Relaxed structures: Fm-3m LuN(100) on F-43m AlAs(110)

6 cells of LuN(100) on 3 of AlAs(110), with [011] along [1-1-2]; the film is strained by +4.1% and −1.9% in the plane and −0.2% along its normal. The learned potential PET-MAD placed the film on the substrate, for up to three pairs of terminations. DFT then relaxed up to 6 Å on each side of the interface, with the rest of the substrate held and the rest of the film rigid, and the same atoms of each slab alone.

The interface (27 Al, 27 As, 60 Lu and 60 N atoms), relaxed in r2SCAN+rVV10:
174
Lattice="4.0073 5.6672 0 -8.0146 5.6672 0 0 0 53.76" pbc="T T F"
As -2.008 4.08 7.002
As 2 4.08 7.002
As -2.008 9.747 7.002
Al -4.011 5.238 7.682
Al -0.003 5.238 7.682
Al -4.011 10.905 7.682
Al -2.003 2.849 9.124
Al 2.004 2.848 9.124
Al -2.003 8.516 9.124
As -0.001 1.425 9.238
As -4.008 7.093 9.238
As -0.001 7.093 9.238
As -2.003 4.222 11.201
As 2.005 4.222 11.201
Al -4.006 5.652 11.241
Al 0.001 5.652 11.241
As -2.003 9.889 11.201
Al -4.006 11.32 11.241
As 0 1.417 13.223
Al -2.004 2.834 13.223
Al 2.004 2.834 13.223
As -4.007 7.084 13.223
As 0 7.084 13.223
Al -2.004 8.501 13.223
Al 0 0 15.227
As -6.011 4.25 15.227
As -2.004 4.25 15.227
As 2.004 4.25 15.227
Al -4.007 5.667 15.227
Al 0 5.667 15.227
As 0 1.417 17.231
Al -2.004 2.834 17.231
Al 2.004 2.834 17.231
As -4.007 7.084 17.231
As 0 7.084 17.231
Al -2.004 8.501 17.231
As 2.003 4.224 19.228
As -6 4.317 19.181
As -2.009 4.258 19.193
Al 0.002 5.646 19.192
Al -0.017 0.021 19.303
Al -3.981 5.715 19.29
Al -1.996 2.789 21.13
As -0.059 7.161 21.15
Al -6.046 8.384 21.165
Al -2.02 8.663 21.209
As -3.938 7.138 21.346
As -0.043 1.342 21.416
Al 0 5.3 22.653
As 1.992 4.111 23.11
As -1.999 4.088 23.157
As -5.893 4.374 23.18
Al -3.761 5.793 23.445
Al -4.041 11.092 23.513
N -3.569 6.295 25.308
N -4.13 11.146 25.488
Lu -3.804 8.609 25.621
Lu -0.453 2.18 25.715
Lu -3.288 3.72 25.717
Lu -5.858 5.864 25.742
Lu 1.484 4.889 25.755
Lu -1.136 6.706 25.791
N 1.117 7.184 25.833
N -0.683 4.435 25.919
N -6.162 8.067 25.877
N -1.476 8.922 25.934
N -0.514 2.005 28.035
N -3.17 3.939 28.037
N -5.824 5.787 28.033
Lu -6.152 8.195 28.05
N -3.84 8.638 27.985
Lu -0.86 4.382 28.078
N 1.585 4.877 28.079
Lu -3.51 6.25 28.106
N -1.226 6.693 28.075
Lu 1.191 7.207 28.074
Lu -1.535 9.1 28.068
Lu -4.174 11.018 28.054
Lu -0.496 2.018 30.399
Lu -3.168 3.907 30.399
N -0.83 4.379 30.399
Lu 1.507 4.851 30.399
Lu -5.839 5.796 30.399
N -3.502 6.268 30.399
Lu -1.164 6.74 30.399
N 1.174 7.213 30.399
N -6.173 8.157 30.399
Lu -3.836 8.629 30.399
N -1.498 9.102 30.399
N -4.17 10.991 30.399
N -0.496 2.018 32.752
N -3.168 3.907 32.752
Lu -0.83 4.379 32.752
N 1.507 4.851 32.752
N -5.839 5.796 32.752
Lu -3.502 6.268 32.752
N -1.164 6.74 32.752
Lu 1.174 7.213 32.752
Lu -6.173 8.157 32.752
N -3.836 8.629 32.752
Lu -1.498 9.102 32.752
Lu -4.17 10.991 32.752
Lu -0.496 2.018 35.105
Lu -3.168 3.907 35.105
N -0.83 4.379 35.105
Lu 1.507 4.851 35.105
Lu -5.839 5.796 35.105
N -3.502 6.268 35.105
Lu -1.164 6.74 35.105
N 1.174 7.213 35.105
N -6.173 8.157 35.105
Lu -3.836 8.629 35.105
N -1.498 9.102 35.105
N -4.17 10.991 35.105
N -0.496 2.018 37.458
N -3.168 3.907 37.458
Lu -0.83 4.379 37.458
N 1.507 4.851 37.458
N -5.839 5.796 37.458
Lu -3.502 6.268 37.458
N -1.164 6.74 37.458
Lu 1.174 7.213 37.458
Lu -6.173 8.157 37.458
N -3.836 8.629 37.458
Lu -1.498 9.102 37.458
Lu -4.17 10.991 37.458
Lu -0.496 2.018 39.811
Lu -3.168 3.907 39.811
N -0.83 4.379 39.811
Lu 1.507 4.851 39.811
Lu -5.839 5.796 39.811
N -3.502 6.268 39.811
Lu -1.164 6.74 39.811
N 1.174 7.213 39.811
N -6.173 8.157 39.811
Lu -3.836 8.629 39.811
N -1.498 9.102 39.811
N -4.17 10.991 39.811
N -0.496 2.018 42.164
N -3.168 3.907 42.164
Lu -0.83 4.379 42.164
N 1.507 4.851 42.164
N -5.839 5.796 42.164
Lu -3.502 6.268 42.164
N -1.164 6.74 42.164
Lu 1.174 7.213 42.164
Lu -6.173 8.157 42.164
N -3.836 8.629 42.164
Lu -1.498 9.102 42.164
Lu -4.17 10.991 42.164
Lu -0.494 2.018 44.494
Lu -3.166 3.907 44.494
N -0.83 4.381 44.514
Lu 1.51 4.851 44.494
Lu -5.837 5.796 44.494
N -3.502 6.27 44.514
Lu -1.162 6.74 44.494
N 1.173 7.215 44.514
N -6.173 8.159 44.514
Lu -3.833 8.629 44.494
N -1.498 9.104 44.514
N -4.17 10.993 44.514
N -0.495 2.019 46.784
N -3.167 3.908 46.784
Lu -0.829 4.379 46.782
N 1.509 4.853 46.784
N -5.838 5.797 46.784
Lu -3.501 6.268 46.782
N -1.163 6.742 46.784
Lu 1.174 7.212 46.782
Lu -6.172 8.157 46.782
N -3.835 8.631 46.784
Lu -1.497 9.101 46.782
Lu -4.169 10.991 46.782

The strained slab of Fm-3m LuN(100) alone (60 Lu and 60 N atoms), relaxed in r2SCAN+rVV10:
120
Lattice="4.0073 5.6672 0 -8.0146 5.6672 0 0 0 34.56" pbc="T T F"
Lu -0.493 2.026 6.779
Lu -3.164 3.915 6.779
N -0.827 4.389 6.801
Lu 1.511 4.86 6.779
Lu -5.836 5.805 6.779
N -3.498 6.278 6.801
Lu -1.161 6.749 6.779
N 1.177 7.222 6.801
N -6.17 8.167 6.801
Lu -3.832 8.638 6.779
N -1.495 9.111 6.801
N -4.166 11 6.801
N -0.492 2.027 9.05
N -3.164 3.916 9.05
N 1.511 4.861 9.05
N -5.835 5.806 9.05
N -1.161 6.75 9.05
N -3.832 8.639 9.05
Lu -0.827 4.387 9.058
Lu -3.499 6.276 9.058
Lu 1.176 7.221 9.058
Lu -6.17 8.165 9.058
Lu -1.495 9.11 9.058
Lu -4.166 10.999 9.058
Lu -0.493 2.026 11.399
Lu -3.165 3.916 11.399
N -0.827 4.388 11.399
Lu 1.511 4.86 11.399
Lu -5.836 5.804 11.399
N -3.498 6.277 11.399
Lu -1.161 6.749 11.399
N 1.177 7.221 11.399
N -6.17 8.166 11.399
Lu -3.832 8.638 11.399
N -1.495 9.11 11.399
N -4.166 10.999 11.399
N -0.493 2.026 13.752
N -3.165 3.916 13.752
Lu -0.827 4.388 13.752
N 1.511 4.86 13.752
N -5.836 5.804 13.752
Lu -3.498 6.277 13.752
N -1.161 6.749 13.752
Lu 1.177 7.221 13.752
Lu -6.17 8.166 13.752
N -3.832 8.638 13.752
Lu -1.495 9.11 13.752
Lu -4.166 10.999 13.752
Lu -0.493 2.026 16.105
Lu -3.165 3.916 16.105
N -0.827 4.388 16.105
Lu 1.511 4.86 16.105
Lu -5.836 5.804 16.105
N -3.498 6.277 16.105
Lu -1.161 6.749 16.105
N 1.177 7.221 16.105
N -6.17 8.166 16.105
Lu -3.832 8.638 16.105
N -1.495 9.11 16.105
N -4.166 10.999 16.105
N -0.493 2.026 18.457
N -3.165 3.916 18.457
Lu -0.827 4.388 18.457
N 1.511 4.86 18.457
N -5.836 5.804 18.457
Lu -3.498 6.277 18.457
N -1.161 6.749 18.457
Lu 1.177 7.221 18.457
Lu -6.17 8.166 18.457
N -3.832 8.638 18.457
Lu -1.495 9.11 18.457
Lu -4.166 10.999 18.457
Lu -0.493 2.026 20.81
Lu -3.165 3.916 20.81
N -0.827 4.388 20.81
Lu 1.511 4.86 20.81
Lu -5.836 5.804 20.81
N -3.498 6.277 20.81
Lu -1.161 6.749 20.81
N 1.177 7.221 20.81
N -6.17 8.166 20.81
Lu -3.832 8.638 20.81
N -1.495 9.11 20.81
N -4.166 10.999 20.81
N -0.493 2.026 23.163
N -3.165 3.916 23.163
Lu -0.827 4.388 23.163
N 1.511 4.86 23.163
N -5.836 5.804 23.163
Lu -3.498 6.277 23.163
N -1.161 6.749 23.163
Lu 1.177 7.221 23.163
Lu -6.17 8.166 23.163
N -3.832 8.638 23.163
Lu -1.495 9.11 23.163
Lu -4.166 10.999 23.163
Lu -0.491 2.026 25.494
Lu -3.162 3.915 25.494
N -0.827 4.39 25.514
Lu 1.513 4.86 25.494
Lu -5.834 5.804 25.494
N -3.499 6.279 25.514
Lu -1.159 6.749 25.494
N 1.177 7.223 25.514
N -6.17 8.168 25.514
Lu -3.83 8.638 25.494
N -1.495 9.112 25.514
N -4.167 11.001 25.514
N -0.492 2.028 27.784
N -3.164 3.917 27.784
Lu -0.826 4.388 27.781
N 1.512 4.862 27.784
N -5.835 5.806 27.784
Lu -3.498 6.277 27.781
N -1.16 6.751 27.784
Lu 1.178 7.221 27.781
Lu -6.169 8.166 27.781
N -3.831 8.64 27.784
Lu -1.494 9.11 27.781
Lu -4.165 10.999 27.781
